Relaxed structures from a DFT study of randomly placed Si atoms on Cu sites in Cu (Fm-3m); 2.9 per 100 lattice sites

They can include metastable forms, forms that only their symmetry keeps from distorting, and reference structures, such as a clean host or a free molecule. Many lattices were held, and may come from another functional. Learned potentials proposed many of the starting structures, and made any amorphous part.

A periodic cell (202 Cu and 6 Si atoms), relaxed in PBEsol with the lattice free:
208
Lattice="3.566 -8.9032 8.9146 3.5633 -7.1307 -10.7047 12.4814 5.3465 0.0043" pbc="T T T"
Cu 5.385 -7.147 -8.93
Cu 10.666 -5.356 -8.897
Cu 7.135 -5.307 -8.907
Cu 8.918 -3.554 -8.915
Cu 12.479 -3.575 -8.916
Cu 16.035 -3.563 -8.926
Cu 14.259 -1.766 -8.916
Cu 5.344 -8.915 -7.13
Cu 8.916 -8.913 -7.129
Cu 3.572 -7.135 -7.144
Cu 7.13 -7.137 -7.11
Cu 10.69 -7.133 -7.143
Cu 5.351 -5.354 -7.133
Cu 8.907 -5.352 -7.129
Cu 12.484 -5.347 -7.137
Cu 16.043 -5.345 -7.144
Cu 7.133 -3.556 -7.126
Cu 10.697 -3.565 -7.13
Cu 14.263 -3.567 -7.137
Cu 12.479 -1.786 -7.131
Cu 14.26 -0.003 -7.149
Cu 5.339 -10.697 -5.356
Cu 8.915 -10.697 -5.352
Cu 10.694 -8.914 -5.355
Cu 12.475 -7.128 -5.358
Cu 16.041 -7.13 -5.354
Cu 3.56 -5.352 -5.354
Cu 7.135 -5.349 -5.352
Cu 10.701 -5.345 -5.356
Cu 5.348 -3.569 -5.356
Cu 12.481 -3.561 -5.351
Cu 16.044 -3.567 -5.355
Cu 14.263 -1.785 -5.351
Cu 14.262 1.777 -5.351
Cu 7.129 -8.918 -5.323
Cu 5.345 -7.128 -5.344
Cu 8.92 -7.13 -5.345
Cu 14.264 -5.351 -5.336
Cu 8.916 -3.562 -5.349
Cu 7.13 -1.775 -5.341
Cu 10.697 -1.78 -5.346
Cu 12.484 -0.004 -5.344
Cu 8.902 -12.463 -3.573
Cu 7.123 -10.695 -3.568
Cu 10.702 -10.693 -3.573
Cu 14.264 -10.663 -3.573
Cu 5.337 -8.907 -3.57
Cu 8.919 -8.916 -3.566
Cu 12.476 -8.905 -3.573
Cu 16.048 -8.905 -3.569
Cu 3.556 -7.128 -3.574
Cu 7.138 -7.129 -3.569
Cu 10.696 -7.128 -3.568
Cu 14.259 -7.131 -3.568
Cu 17.83 -7.131 -3.569
Cu 16.048 -5.352 -3.563
Cu 5.37 -5.347 -3.567
Cu 8.917 -5.341 -3.569
Cu 12.473 -5.348 -3.567
Cu 3.561 -3.59 -3.592
Cu 7.132 -3.564 -3.569
Cu 10.699 -3.554 -3.567
Cu 14.262 -3.585 -3.568
Cu 5.345 -1.786 -3.574
Cu 8.909 -1.779 -3.563
Cu 12.485 -1.775 -3.568
Cu 10.677 0.002 -3.567
Si 14.261 0 -3.567
Cu 12.494 1.781 -3.57
Cu 7.121 0.005 -3.546
Si 3.565 -1.844 -1.874
Cu 8.904 -14.242 -1.784
Cu 7.127 -12.475 -1.784
Cu 14.264 -12.475 -1.789
Cu 10.698 -12.434 -1.786
Cu 5.347 -10.691 -1.785
Cu 8.908 -10.687 -1.784
Cu 12.488 -10.682 -1.783
Cu 16.043 -10.691 -1.785
Cu 7.128 -8.91 -1.789
Cu 10.699 -8.911 -1.784
Cu 14.263 -8.904 -1.783
Cu 17.831 -8.908 -1.784
Cu 5.35 -7.132 -1.79
Cu 8.913 -7.126 -1.786
Cu 12.478 -7.126 -1.783
Cu 16.046 -7.125 -1.783
Cu 3.556 -5.375 -1.794
Cu 7.132 -5.34 -1.785
Cu 10.695 -5.346 -1.785
Cu 14.26 -5.348 -1.783
Cu 1.786 -3.56 -1.781
Cu 5.339 -3.565 -1.783
Cu 8.914 -3.563 -1.784
Cu 12.476 -3.56 -1.786
Cu 16.044 -3.562 -1.783
Cu 7.136 -1.798 -1.773
Cu 10.697 -1.769 -1.782
Cu 14.258 -1.786 -1.79
Cu 5.311 -0.011 -1.773
Cu 8.914 0.01 -1.778
Cu 12.493 0.005 -1.788
Cu 10.724 1.783 -1.8
Cu 12.476 3.571 -1.771
Cu 7.142 -14.26 -0.002
Cu 8.911 -12.46 0
Cu 7.127 -10.687 0.002
Cu 10.699 -10.682 0.005
Cu 14.27 -10.692 -0.003
Cu 5.348 -8.908 -0.001
Cu 8.914 -8.906 -0.004
Cu 12.484 -8.906 0.001
Cu 16.039 -8.903 -0.002
Cu 3.563 -7.132 -0.007
Cu 7.132 -7.128 -0.005
Cu 10.697 -7.122 -0.002
Cu 14.262 -7.123 0.001
Cu 17.827 -7.125 0
Cu 5.347 -5.352 -0.008
Cu 8.909 -5.34 -0.002
Cu 12.478 -5.342 -0.003
Cu 16.044 -5.342 0
Cu 3.567 -3.589 -0.008
Cu 7.114 -3.553 0.001
Cu 10.695 -3.564 -0.003
Cu 14.259 -3.557 -0.007
Cu 1.862 -1.759 -0.003
Cu 5.27 -1.756 -0.005
Cu 8.922 -1.778 0
Cu 12.476 -1.779 -0.001
Cu 7.138 0.001 -0.006
Cu 10.706 0.014 0.001
Cu 14.261 -0.005 0.023
Si 3.56 0.135 -0.001
Cu 5.355 1.794 -0.006
Cu 8.913 1.782 0.004
Cu 12.501 1.794 0.007
Cu 10.688 3.556 0.008
Cu 12.471 5.336 0.009
Cu 7.129 -12.476 1.777
Cu 5.341 -10.693 1.78
Cu 8.919 -10.686 1.78
Cu 12.484 -10.684 1.786
Cu 7.134 -8.904 1.778
Cu 10.699 -8.903 1.778
Cu 14.266 -8.905 1.788
Cu 5.353 -7.129 1.781
Cu 8.912 -7.12 1.776
Cu 12.483 -7.12 1.782
Cu 16.042 -7.125 1.786
Cu 3.57 -5.374 1.785
Cu 7.126 -5.338 1.78
Cu 10.696 -5.338 1.779
Cu 14.263 -5.339 1.782
Cu 1.815 -3.556 1.782
Cu 5.34 -3.556 1.775
Cu 8.908 -3.562 1.781
Cu 12.48 -3.565 1.783
Cu 16.043 -3.557 1.781
Cu 7.139 -1.766 1.765
Cu 10.7 -1.8 1.785
Cu 14.253 -1.783 1.786
Cu 5.308 -0.014 1.774
Cu 8.922 0.013 1.78
Cu 12.475 0.012 1.786
Si 10.704 1.786 1.782
Si 3.572 -1.839 1.871
Cu 7.129 -10.693 3.533
Cu 10.696 -7.12 3.545
Cu 5.345 -8.902 3.553
Cu 8.921 -8.901 3.558
Cu 12.474 -8.9 3.568
Cu 3.563 -7.128 3.569
Cu 7.138 -7.121 3.567
Cu 14.26 -7.121 3.574
Cu 5.353 -5.343 3.566
Cu 8.915 -5.341 3.565
Cu 12.48 -5.34 3.568
Cu 16.047 -5.34 3.568
Cu 3.57 -3.584 3.592
Cu 7.128 -3.557 3.558
Cu 10.696 -3.565 3.57
Cu 14.265 -3.559 3.568
Cu 8.914 -1.775 3.561
Cu 12.479 -1.779 3.569
Cu 10.697 0.007 3.561
Cu 14.258 0.002 3.566
Cu 5.35 -10.662 5.339
Cu 7.138 -8.901 5.323
Cu 5.348 -7.126 5.347
Cu 7.137 -5.337 5.344
Cu 8.916 -3.557 5.345
Cu 10.697 -1.771 5.341
Cu 8.919 -7.125 5.359
Cu 12.469 -7.121 5.353
Cu 3.562 -5.351 5.351
Cu 10.698 -5.345 5.355
Cu 14.265 -5.342 5.351
Cu 12.479 -3.563 5.352
Cu 16.051 -3.558 5.359
Cu 14.265 -1.782 5.356
Cu 5.386 -8.911 7.143
Cu 3.573 -7.135 7.134
Cu 7.112 -7.077 7.121
Si 10.692 -7.12 7.135
Cu 8.927 -5.333 7.133
Cu 12.475 -5.346 7.136
Cu 14.258 -3.565 7.14

A periodic cell (202 Cu and 6 Si atoms), relaxed in PBEsol with the lattice free:
208
Lattice="3.5561 -7.1307 -10.6989 -10.6862 3.5669 -7.1395 7.1208 10.6992 -3.5654" pbc="T T T"
Cu -1.778 3.561 -19.622
Cu -0.013 5.355 -19.62
Cu -5.342 -1.787 -17.837
Cu -3.568 0.007 -17.836
Cu -1.775 1.784 -17.846
Cu -3.565 3.569 -17.839
Cu 0 3.563 -17.842
Cu -1.786 5.348 -17.838
Cu 1.778 5.348 -17.846
Cu 5.327 5.348 -17.806
Cu -0.011 7.134 -17.842
Cu -5.346 -3.564 -16.052
Cu -7.128 -1.781 -16.056
Cu -3.565 -1.784 -16.056
Cu -5.348 0.003 -16.059
Cu -1.779 0.003 -16.057
Cu -3.562 1.789 -16.06
Cu -1.785 3.57 -16.057
Cu -3.566 5.35 -16.057
Cu -0.002 5.35 -16.058
Cu -1.781 7.131 -16.056
Cu 1.777 7.136 -16.075
Cu 0.001 8.92 -16.061
Cu 1.766 -0.005 -16.015
Cu -0.011 1.787 -16.045
Cu 3.555 1.782 -16.042
Cu 1.772 3.568 -16.047
Cu 5.334 3.563 -16.046
Cu 3.547 5.346 -16.046
Cu -3.563 -3.561 -14.268
Cu -0.011 -3.569 -14.266
Cu -5.345 -1.777 -14.275
Cu -1.79 -1.786 -14.267
Cu 1.772 -1.791 -14.258
Cu -7.121 0.005 -14.271
Cu -3.564 0.002 -14.294
Cu -0.018 -0.003 -14.256
Cu 3.559 0.002 -14.257
Cu -5.344 1.787 -14.274
Cu -1.787 1.786 -14.268
Cu 1.77 1.785 -14.265
Cu 5.337 1.784 -14.261
Cu -3.563 3.568 -14.271
Cu -0.007 3.572 -14.267
Cu 3.554 3.569 -14.264
Cu 7.116 3.564 -14.265
Cu 5.335 5.348 -14.265
Cu -1.782 5.354 -14.273
Cu 1.768 5.352 -14.258
Cu -3.573 7.136 -14.284
Cu 0.009 7.141 -14.273
Cu 3.542 7.114 -14.256
Cu -1.787 8.921 -14.303
Cu 1.776 8.925 -14.259
Cu -0.003 -5.349 -12.483
Cu -1.794 -3.562 -12.473
Cu 1.773 -3.569 -12.483
Cu -3.57 -1.776 -12.476
Cu -0.012 -1.784 -12.481
Cu 3.557 -1.788 -12.486
Cu 7.115 -1.778 -12.478
Cu -5.338 -0.001 -12.484
Cu -1.799 -0.002 -12.475
Cu 1.776 -0.001 -12.487
Cu 5.337 0.001 -12.479
Cu -7.128 1.793 -12.495
Cu -3.563 1.78 -12.489
Cu -0.013 1.78 -12.481
Cu 3.558 1.783 -12.482
Cu 7.119 1.783 -12.48
Cu 1.771 3.549 -12.482
Cu -5.342 3.571 -12.496
Cu -1.782 3.573 -12.485
Cu 5.333 3.57 -12.48
Cu 8.895 3.567 -12.481
Cu 7.118 5.347 -12.481
Cu -3.562 5.358 -12.49
Cu -0.004 5.365 -12.482
Cu 3.544 5.353 -12.479
Cu -5.334 7.139 -12.484
Cu -1.804 7.147 -12.51
Si 1.765 7.138 -12.484
Cu 5.356 7.134 -12.486
Cu -3.565 8.922 -12.489
Cu -0.002 8.915 -12.487
Cu 3.548 8.916 -12.488
Cu -1.783 10.716 -12.502
Si -1.782 8.978 -10.77
Cu 3.548 -7.126 -10.698
Cu 1.769 -5.346 -10.695
Cu -0.007 -3.561 -10.701
Cu 3.557 -3.566 -10.698
Cu -1.796 -1.775 -10.696
Cu 1.779 -1.786 -10.7
Cu 5.337 -1.782 -10.7
Cu -7.143 0.007 -10.709
Si -3.571 -0.001 -10.694
Cu 0.013 -0.003 -10.703
Cu 3.557 -0.002 -10.701
Cu -8.906 1.796 -10.711
Cu -5.337 1.784 -10.729
Cu -1.802 1.776 -10.703
Cu 1.783 1.781 -10.701
Cu 5.335 1.784 -10.698
Cu -7.119 3.569 -10.708
Cu -3.566 3.587 -10.704
Cu -0.006 3.563 -10.704
Cu 3.552 3.572 -10.7
Cu 7.119 3.565 -10.696
Cu -1.779 5.337 -10.695
Cu 5.337 5.349 -10.702
Cu -5.335 5.36 -10.701
Cu 1.762 5.371 -10.707
Cu 8.9 5.352 -10.698
Cu -3.522 7.148 -10.688
Cu -0.049 7.145 -10.692
Cu 3.56 7.131 -10.713
Cu 7.118 7.134 -10.7
Cu -5.36 8.915 -10.703
Cu 1.787 8.879 -10.704
Cu -3.564 10.698 -10.708
Cu 0.004 10.705 -10.71
Cu -1.804 12.514 -10.711
Cu 1.777 -3.565 -8.914
Cu -0.004 -1.776 -8.914
Cu 3.56 -1.782 -8.917
Cu -5.342 0.026 -8.918
Cu -1.796 0.002 -8.92
Cu 1.782 0 -8.915
Cu 5.338 0.001 -8.918
Cu -7.117 1.792 -8.919
Cu -3.57 1.779 -8.914
Cu 0.001 1.779 -8.94
Cu 3.552 1.786 -8.915
Cu -1.785 3.536 -8.91
Cu -8.905 3.576 -8.93
Cu -5.339 3.567 -8.917
Cu 1.773 3.576 -8.92
Cu 5.336 3.567 -8.921
Cu -0.007 5.349 -8.914
Cu -7.126 5.351 -8.926
Cu -3.559 5.355 -8.916
Cu 3.557 5.352 -8.92
Cu 7.115 5.353 -8.922
Cu -5.356 7.143 -8.927
Si -1.782 7.071 -8.859
Cu 1.79 7.133 -8.895
Cu 5.331 7.134 -8.921
Cu -3.512 8.903 -8.937
Cu -0.052 8.901 -8.937
Cu 3.561 8.918 -8.914
Cu -1.78 10.719 -8.936
Cu 1.758 10.686 -8.923
Cu 0.009 12.486 -8.929
Cu -1.789 -1.776 -7.136
Cu 1.779 -1.778 -7.136
Cu -3.573 0.005 -7.113
Cu -0.002 0.002 -7.131
Cu 3.557 0.004 -7.135
Si -5.348 1.788 -7.141
Cu -1.756 1.777 -7.122
Cu 1.771 1.787 -7.13
Cu 5.342 1.785 -7.139
Cu -7.114 3.567 -7.14
Cu -3.572 3.556 -7.134
Cu 0.003 3.564 -7.125
Cu 3.56 3.567 -7.132
Cu -1.786 5.328 -7.116
Cu 1.779 5.345 -7.128
Cu -5.341 5.371 -7.139
Cu 5.34 5.351 -7.133
Cu -3.555 7.136 -7.137
Cu -0.012 7.133 -7.132
Cu 3.561 7.134 -7.128
Cu 7.118 7.134 -7.135
Cu -1.783 8.906 -7.113
Cu 1.765 8.918 -7.139
Cu 5.337 8.92 -7.135
Cu -0.011 10.692 -7.137
Cu 3.553 10.698 -7.137
Cu 1.78 -3.558 -5.359
Cu -0.005 -1.799 -5.351
Cu 1.773 0.012 -5.353
Cu -3.6 1.78 -5.353
Cu 3.583 1.786 -5.35
Cu -5.348 3.563 -5.356
Cu 3.557 5.345 -5.35
Cu 1.778 7.133 -5.353
Cu 5.338 7.135 -5.35
Cu 3.555 8.916 -5.351
Cu 7.116 8.923 -5.358
Cu 5.336 10.699 -5.353
Cu -1.775 0.009 -5.347
Si 0.002 1.787 -5.347
Cu -1.782 3.552 -5.346
Cu 1.776 3.558 -5.348
Cu -3.563 5.341 -5.348
Cu -0.002 5.366 -5.343
Cu -0.003 0.01 -3.574
Cu -1.784 1.781 -3.574
Cu 1.773 1.783 -3.574
Cu -0.002 3.557 -3.573
Cu 3.556 3.565 -3.568
Cu 1.781 5.347 -3.566
Cu 3.559 7.133 -3.566
Cu 5.342 8.912 -3.567
Cu -0.003 1.783 -1.765
Cu 1.781 3.563 -1.785

A periodic cell (202 Cu and 6 Si atoms), relaxed in PBEsol with the lattice free:
208
Lattice="-0.0062 7.1106 10.7 -0.001 -10.6609 7.1299 14.308 -0.0028 -0.0063" pbc="T T T"
Cu 0.006 -0.005 0.007
Cu 3.576 -0.002 -0.002
Cu 10.733 -0.002 -0.006
Si 3.635 -1.778 1.714
Cu 7.182 -1.78 1.771
Cu 10.719 -1.777 1.779
Cu 14.287 -1.779 1.786
Cu 1.8 -0.051 1.801
Cu 5.369 0 1.776
Cu 8.942 0.006 1.776
Cu 12.515 -0.013 1.79
Cu 1.789 -5.321 3.563
Cu 5.354 -5.327 3.561
Cu 8.944 -5.333 3.562
Cu 7.155 -3.564 3.562
Cu 10.724 -3.561 3.562
Cu 3.575 -3.516 3.55
Cu 14.301 -3.548 3.559
Si 1.772 -1.776 3.625
Cu 5.393 -1.778 3.556
Cu 8.92 -1.781 3.567
Si 12.472 -1.783 3.569
Cu 3.576 -0.042 3.551
Cu 7.154 0.006 3.563
Cu 10.722 0.001 3.566
Cu 14.299 -0.015 3.563
Cu 1.789 1.764 3.559
Cu 5.354 1.771 3.563
Cu 8.941 1.775 3.564
Cu 12.524 1.795 3.563
Cu 1.784 -7.118 5.342
Cu 5.359 -7.106 5.347
Cu 8.946 -7.106 5.341
Cu 3.574 -5.323 5.335
Cu 7.149 -5.334 5.349
Cu 10.735 -5.335 5.346
Cu 14.304 -5.336 5.339
Cu 5.362 -3.552 5.344
Cu 12.517 -3.557 5.331
Cu 1.784 -3.541 5.346
Cu 7.151 -1.779 5.35
Cu 10.723 -1.783 5.347
Cu 1.783 -0.012 5.347
Cu 5.362 -0.004 5.345
Cu 8.936 0.001 5.349
Cu 12.514 -0.009 5.339
Cu -0.004 1.774 5.348
Cu 3.573 1.762 5.338
Cu 7.149 1.775 5.349
Cu 10.729 1.775 5.346
Cu 1.785 3.551 5.344
Cu 5.359 3.551 5.345
Cu 8.938 3.552 5.348
Cu 12.523 -7.115 5.37
Cu 8.936 -3.56 5.351
Cu 3.577 -1.776 5.375
Cu 14.283 -1.782 5.358
Cu 5.36 -8.885 7.119
Cu 8.94 -8.882 7.124
Cu 12.524 -8.896 7.13
Cu 0.006 -7.111 7.138
Cu 3.57 -7.106 7.125
Cu 7.15 -7.11 7.127
Cu 10.729 -7.11 7.131
Cu 1.788 -5.335 7.099
Cu 5.358 -5.332 7.134
Cu 8.938 -5.337 7.129
Cu 12.519 -5.327 7.131
Cu 3.574 -3.559 7.133
Cu 7.147 -3.558 7.13
Cu 10.728 -3.558 7.126
Cu 14.303 -3.561 7.124
Cu 5.366 -1.776 7.131
Cu 8.94 -1.779 7.129
Cu 12.508 -1.78 7.146
Cu -0.004 0.004 7.129
Cu 3.57 0.005 7.136
Cu 7.153 0 7.13
Cu 10.725 -0.001 7.125
Cu 1.784 1.779 7.123
Cu 5.364 1.775 7.129
Cu 8.939 1.78 7.131
Cu 12.511 1.773 7.124
Cu 3.575 3.546 7.122
Cu 14.302 3.548 7.129
Cu 7.148 3.556 7.128
Cu 10.729 3.555 7.131
Cu 1.789 -8.889 7.165
Cu 1.777 -1.777 7.163
Cu 0.005 -8.895 8.921
Cu 3.572 -8.87 8.918
Cu 7.146 -8.884 8.908
Cu 10.733 -8.885 8.909
Cu 1.785 -7.093 8.918
Cu 5.359 -7.108 8.91
Cu 8.937 -7.112 8.911
Cu 12.523 -7.109 8.903
Cu 0.002 -5.328 8.916
Cu 3.569 -5.335 8.917
Cu 7.151 -5.335 8.91
Cu 10.725 -5.334 8.907
Cu 1.785 -3.569 8.914
Cu 5.358 -3.557 8.915
Cu 8.937 -3.558 8.908
Cu 12.517 -3.555 8.918
Cu 3.575 -1.777 8.911
Cu 7.15 -1.777 8.913
Cu 10.727 -1.776 8.916
Cu 14.299 -1.778 8.912
Cu 1.778 0.019 8.917
Cu 5.361 0.003 8.911
Cu 8.944 0.001 8.914
Cu 12.515 0.004 8.894
Cu 3.573 1.786 8.917
Cu 7.154 1.775 8.908
Cu 10.727 1.777 8.914
Cu 14.301 1.78 8.912
Cu 1.786 3.546 8.914
Cu 12.516 3.547 8.916
Cu 5.362 3.553 8.907
Cu 8.938 3.554 8.908
Cu -0.004 5.334 8.917
Cu 3.579 5.332 8.888
Cu 7.151 5.333 8.903
Cu 10.728 5.332 8.905
Cu 0.004 -7.1 10.696
Cu 3.569 -7.1 10.699
Cu 7.15 -7.114 10.694
Cu 10.725 -7.111 10.692
Si 1.782 -5.321 10.7
Cu 5.38 -5.33 10.694
Cu 8.938 -5.331 10.693
Cu 12.498 -5.336 10.688
Cu 0.003 -3.555 10.701
Cu 3.562 -3.557 10.698
Cu 7.152 -3.55 10.694
Cu 10.726 -3.55 10.694
Cu 1.783 -1.753 10.674
Cu 5.351 -1.778 10.698
Cu 8.939 -1.773 10.694
Cu 12.523 -1.774 10.702
Cu 3.573 0.009 10.692
Cu 7.143 0.001 10.689
Cu 10.737 0.004 10.698
Cu 14.298 0.011 10.699
Cu 1.782 1.789 10.714
Cu 5.362 1.783 10.691
Cu 8.939 1.774 10.691
Cu 12.518 1.782 10.706
Cu -0.001 3.564 10.707
Cu 3.571 3.56 10.698
Cu 7.154 3.552 10.688
Cu 10.727 3.552 10.695
Cu 1.79 5.334 10.671
Cu 5.382 5.331 10.677
Cu 8.943 5.331 10.689
Cu 12.511 5.333 10.675
Cu 12.517 -7.103 12.477
Cu 0.004 -5.328 12.479
Cu 3.563 -5.324 12.478
Cu 7.153 -5.328 12.476
Cu 10.724 -5.332 12.477
Cu 5.358 -3.553 12.476
Cu 12.517 -3.575 12.476
Cu 1.779 -3.544 12.481
Cu 8.942 -3.548 12.475
Cu -0.004 -1.774 12.482
Cu 3.568 -1.776 12.479
Cu 7.147 -1.776 12.474
Cu 10.73 -1.769 12.475
Cu 1.801 -0.001 12.485
Cu 5.357 0.004 12.478
Cu 8.916 0.004 12.473
Si 12.529 0.005 12.475
Cu -0.001 1.792 12.486
Cu 3.569 1.772 12.483
Cu 7.142 1.782 12.474
Cu 10.734 1.773 12.477
Cu 8.942 3.544 12.475
Cu 1.793 3.606 12.498
Cu 5.363 3.558 12.475
Cu 12.509 3.582 12.488
Cu 5.356 -5.325 14.25
Cu 1.781 -5.348 14.281
Cu 8.939 -5.328 14.256
Cu 12.524 -5.329 14.26
Cu 7.152 -3.552 14.257
Cu 0.001 -3.544 14.262
Cu 3.563 -3.541 14.256
Cu 10.726 -3.55 14.259
Si 1.777 -1.777 14.264
Cu 5.379 -1.774 14.262
Cu 8.938 -1.772 14.256
Cu 12.497 -1.764 14.253
Cu 0 -0.005 14.264
Cu 3.568 -0.008 14.267
Cu 7.145 0.009 14.261
Cu 10.725 0.001 14.258
Cu 12.52 1.747 14.255
Cu 1.783 -3.541 16.043
Cu 5.359 -3.547 16.037
Cu 8.936 -3.549 16.042
Cu 12.519 -3.545 16.035
Cu -0.002 -1.772 16.049
Cu 3.563 -1.776 16.047
Cu 7.153 -1.767 16.04
Cu 10.724 -1.773 16.044
Cu 7.149 -3.548 17.821
